Relaxed structures: P21/c LaTaO4(100) on F-43m GaP(110)

1 cell of LaTaO4(100) on 2 of GaP(110), with [010] along [001]; the film is strained by −1.5% and −2.3% in the plane and +1.9% along its normal. The learned potential PET-MAD placed the film on the substrate, for up to three pairs of terminations. DFT then relaxed up to 6 Å on each side of the interface, with the rest of the substrate held and the rest of the film rigid, and the same atoms of each slab alone.

The interface (20 Ga, 12 La, 48 O, 20 P and 12 Ta atoms), relaxed in r2SCAN+rVV10:
112
Lattice="0 5.4344 0 -7.6854 0 0 0 0 53.76" pbc="T T F"
P -3.849 1.202 6.622
P -0.006 1.202 6.622
Ga -5.77 2.338 7.222
Ga -1.927 2.338 7.222
Ga -3.843 0.001 8.671
Ga -0.001 0.001 8.671
P -5.766 4.078 8.757
P -1.924 4.078 8.757
P -3.843 1.336 10.648
P -0.001 1.336 10.648
Ga -5.763 2.704 10.686
Ga -1.92 2.704 10.686
Ga -3.843 0 12.584
Ga 0 0 12.584
P -5.764 4.076 12.584
P -1.921 4.076 12.584
P -3.843 1.359 14.506
P 0 1.359 14.506
Ga -5.764 2.717 14.506
Ga -1.921 2.717 14.506
Ga -3.843 0 16.427
Ga 0 0 16.427
P -5.764 4.076 16.427
P -1.921 4.076 16.427
P -3.843 1.359 18.348
P 0 1.359 18.348
Ga -5.764 2.717 18.348
Ga -1.921 2.717 18.348
P -5.779 4.062 20.246
Ga -3.868 0.003 20.295
Ga -0.004 0.001 20.296
P -1.937 4.089 20.252
Ga -1.946 2.693 22.124
Ga -5.795 2.731 22.168
P -3.858 1.342 22.257
P -0.04 1.34 22.259
P -5.812 4.146 24.02
Ga -3.739 5.202 24.063
Ga -0.192 5.215 24.078
P -1.955 3.77 24.16
La -5.826 1.834 25.797
O -3.709 0.538 25.883
O -0.257 0.549 25.904
O -4.118 3.238 26.579
La -1.979 2.12 26.809
O -7.462 3.256 26.751
O -5.827 0.046 27.497
O -1.98 4.512 27.648
Ta -3.972 4.82 27.594
Ta -0.002 4.865 27.675
O -0.482 1.216 28.62
O -3.503 1.046 28.699
O -4.388 3.787 29.139
O -7.386 4.048 29.402
O -5.914 1.684 30.19
Ta -4.037 2.186 30.213
Ta -0.163 2.27 30.23
O -2.067 2.686 30.25
O -0.353 0.906 31.555
O -4.173 3.49 31.571
La -2.124 4.799 31.65
La -5.963 5.041 31.657
O -3.879 0.932 31.89
O -0.031 3.474 31.889
O -6.093 0.76 33.716
O -2.26 3.65 33.721
O -1.931 0.779 34.046
La -4.01 2.081 33.957
La -0.166 2.329 33.965
O -5.798 3.637 34.043
O -0.244 4.428 35.369
Ta -2.179 4.834 35.355
Ta -6.014 5.01 35.36
O -4.08 5.42 35.353
O -6.583 1.323 36.183
O -2.758 3.093 36.192
O -1.911 0.375 37.028
O -5.73 4.034 37.024
O -4.408 1.706 37.863
Ta -2.474 2.116 37.859
Ta -6.309 2.292 37.862
O -0.559 2.687 37.854
O -6.552 0.906 39.163
O -2.686 3.49 39.178
La -0.636 4.799 39.257
La -4.475 5.041 39.264
O -2.392 0.932 39.497
O -6.229 3.474 39.496
O -4.606 0.76 41.323
O -0.772 3.65 41.328
La -2.523 2.081 41.564
La -6.364 2.329 41.572
O -0.444 0.779 41.653
O -4.311 3.637 41.65
O -6.448 4.413 42.97
Ta -0.715 4.813 42.954
Ta -4.558 5.033 42.956
O -2.604 5.43 42.96
O -5.136 1.323 43.796
O -1.295 3.091 43.8
O -0.397 0.369 44.62
O -4.234 4.042 44.616
O -6.819 2.698 45.449
O -2.978 1.712 45.45
Ta -1.058 2.102 45.529
Ta -4.901 2.308 45.53
La -6.928 4.819 46.605
La -3.082 5.025 46.606
O -5.112 0.829 46.701
O -1.268 3.579 46.705
O -0.984 0.901 47.058
O -4.825 3.51 47.056

The strained slab of P21/c LaTaO4(100) alone (12 La, 48 O and 12 Ta atoms), relaxed in r2SCAN+rVV10:
72
Lattice="0 5.4344 0 -7.6854 0 0 0 0 34.56" pbc="T T F"
O -0.122 0.649 6.824
O -3.965 3.472 6.827
O -3.668 0.715 7.181
O -7.51 3.409 7.178
La -5.71 1.952 7.283
La -1.863 2.168 7.282
O -1.963 4.287 8.439
Ta -3.889 4.668 8.357
Ta -0.045 4.888 8.358
O -5.806 5.271 8.44
O -0.684 1.184 9.266
O -4.534 2.94 9.271
O -3.645 0.223 10.09
O -7.488 3.897 10.086
O -6.169 1.551 10.911
Ta -4.211 1.949 10.935
Ta -0.369 2.171 10.936
O -2.325 2.573 10.899
O -0.64 0.763 12.228
O -4.46 3.347 12.243
La -2.41 4.656 12.322
La -6.249 4.898 12.329
O -4.166 0.789 12.563
O -0.318 3.331 12.561
O -6.38 0.617 14.389
O -2.546 3.507 14.394
La -4.297 1.938 14.63
La -0.453 2.186 14.638
O -2.218 0.636 14.719
O -6.085 3.494 14.716
O -0.531 4.285 16.041
Ta -2.466 4.691 16.027
Ta -6.301 4.867 16.032
O -4.367 5.277 16.025
O -6.869 1.18 16.855
O -3.045 2.95 16.865
O -2.198 0.232 17.7
O -6.017 3.891 17.697
O -4.695 1.562 18.535
Ta -2.761 1.973 18.531
Ta -6.596 2.15 18.534
O -0.846 2.544 18.527
O -6.839 0.763 19.835
O -2.973 3.347 19.85
La -0.923 4.656 19.929
La -4.762 4.898 19.936
O -2.679 0.789 20.17
O -6.516 3.331 20.168
O -4.893 0.617 21.995
O -1.059 3.507 22.001
La -2.81 1.938 22.236
La -6.651 2.186 22.245
O -0.731 0.636 22.325
O -4.598 3.494 22.323
O -6.735 4.27 23.642
Ta -1.002 4.67 23.626
Ta -4.845 4.89 23.629
O -2.891 5.287 23.632
O -5.423 1.18 24.468
O -1.582 2.948 24.472
O -0.683 0.226 25.292
O -4.52 3.899 25.288
O -3.265 1.569 26.123
O -7.106 2.555 26.121
Ta -1.345 1.959 26.201
Ta -5.188 2.165 26.202
La -7.215 4.676 27.277
La -3.369 4.882 27.279
O -5.399 0.686 27.373
O -1.554 3.436 27.378
O -1.271 0.758 27.73
O -5.112 3.367 27.728
